Relaxed structures: Im-3m Ra(100) on Fm-3m CdO(100)

2 cells of Ra(100) on 5 of CdO(100), with [011] along [01-3]; the film is strained by +1.2% and +1.2% in the plane and −0.5% along its normal. The learned potential PET-MAD placed the film on the substrate, for up to three pairs of terminations. DFT then relaxed up to 6 Å on each side of the interface, with the rest of the substrate held and the rest of the film rigid, and the same atoms of each slab alone.

The interface (Cd50O50Ra10), relaxed in r2SCAN+rVV10:
110
Lattice="3.3274 6.6548 0 -6.6548 3.3274 0 0 0 48" pbc="T T F"
Cd -1.663 1.662 6.827
O -3.328 3.326 6.82
O 0 3.326 6.82
Cd -4.99 4.989 6.827
Cd -1.663 4.989 6.827
Cd 1.665 4.989 6.827
O -3.328 6.654 6.82
O 0 6.654 6.82
O 3.327 6.654 6.82
Cd -1.663 8.317 6.827
O -1.668 1.662 9.163
Cd -3.33 3.325 9.151
Cd -0.003 3.325 9.151
O -4.995 4.989 9.163
O -1.668 4.989 9.163
O 1.66 4.989 9.163
Cd -3.33 6.653 9.151
Cd -0.003 6.653 9.151
Cd 3.325 6.653 9.151
O -1.668 8.317 9.163
O 0 0 11.491
Cd -1.664 1.664 11.491
O -3.327 3.327 11.491
O 0 3.327 11.491
Cd -4.991 4.991 11.491
Cd -1.664 4.991 11.491
Cd 1.664 4.991 11.491
O -3.327 6.655 11.491
O 0 6.655 11.491
Cd -1.664 8.319 11.491
Cd 0 0 13.844
O -1.664 1.664 13.844
Cd -3.327 3.327 13.844
Cd 0 3.327 13.844
O -4.991 4.991 13.844
O -1.664 4.991 13.844
O 1.664 4.991 13.844
Cd -3.327 6.655 13.844
Cd 0 6.655 13.844
O -1.664 8.319 13.844
O 0 0 16.197
Cd -1.664 1.664 16.197
O -3.327 3.327 16.197
O 0 3.327 16.197
Cd -4.991 4.991 16.197
Cd -1.664 4.991 16.197
Cd 1.664 4.991 16.197
O -3.327 6.655 16.197
O 0 6.655 16.197
Cd -1.664 8.319 16.197
Cd 0 0 18.55
O -1.664 1.664 18.55
Cd -3.327 3.327 18.55
Cd 0 3.327 18.55
O -4.991 4.991 18.55
O -1.664 4.991 18.55
O 1.664 4.991 18.55
Cd -3.327 6.655 18.55
Cd 0 6.655 18.55
O -1.664 8.319 18.55
O 0 0 20.903
Cd -1.664 1.664 20.903
O -3.327 3.327 20.903
O 0 3.327 20.903
Cd -4.991 4.991 20.903
Cd -1.664 4.991 20.903
Cd 1.664 4.991 20.903
O -3.327 6.655 20.903
O 0 6.655 20.903
Cd -1.664 8.319 20.903
Cd 0 0 23.256
O -1.664 1.664 23.256
Cd -3.327 3.327 23.256
Cd 0 3.327 23.256
O -4.991 4.991 23.256
O -1.664 4.991 23.256
O 1.664 4.991 23.256
Cd -3.327 6.655 23.256
Cd 0 6.655 23.256
O -1.664 8.319 23.256
Cd 1.663 4.991 25.518
Cd -1.656 1.69 25.596
O -6.629 3.331 25.614
O -0.028 3.323 25.614
Cd -5.002 4.964 25.595
Cd -1.691 5.001 25.594
O -3.324 6.628 25.614
O -0.004 6.681 25.614
Cd -1.638 8.309 25.596
O -3.327 3.328 25.782
Cd -0.098 3.52 27.848
O 1.663 4.989 27.847
Cd -3.521 6.558 27.849
Cd 0.189 6.747 27.85
Cd -3.236 9.791 27.85
Cd -3.328 3.328 28.18
O -1.537 1.755 28.271
O -5.122 4.899 28.272
O -1.756 5.123 28.275
O -1.572 8.192 28.27
Ra 0 1.67 30.524
Ra -1.667 6.669 30.525
Ra -3.345 3.334 33.543
Ra 1.663 5.009 33.513
Ra -0.011 1.674 35.995
Ra -1.675 6.666 35.995
Ra -3.34 3.347 38.702
Ra 1.651 5.011 38.702
Ra -0.001 1.677 41.627
Ra -1.664 6.668 41.627

The strained slab of Im-3m Ra(100) alone (Ra10), relaxed in r2SCAN+rVV10:
10
Lattice="3.3274 6.6548 0 -6.6548 3.3274 0 0 0 25.6" pbc="T T F"
Ra -0.006 1.671 7.168
Ra -1.67 6.662 7.168
Ra -3.346 3.341 10.115
Ra 1.644 5.004 10.115
Ra -0.019 1.664 12.801
Ra -1.682 6.656 12.801
Ra -3.347 3.337 15.508
Ra 1.644 5.001 15.508
Ra -0.008 1.667 18.432
Ra -1.671 6.658 18.432
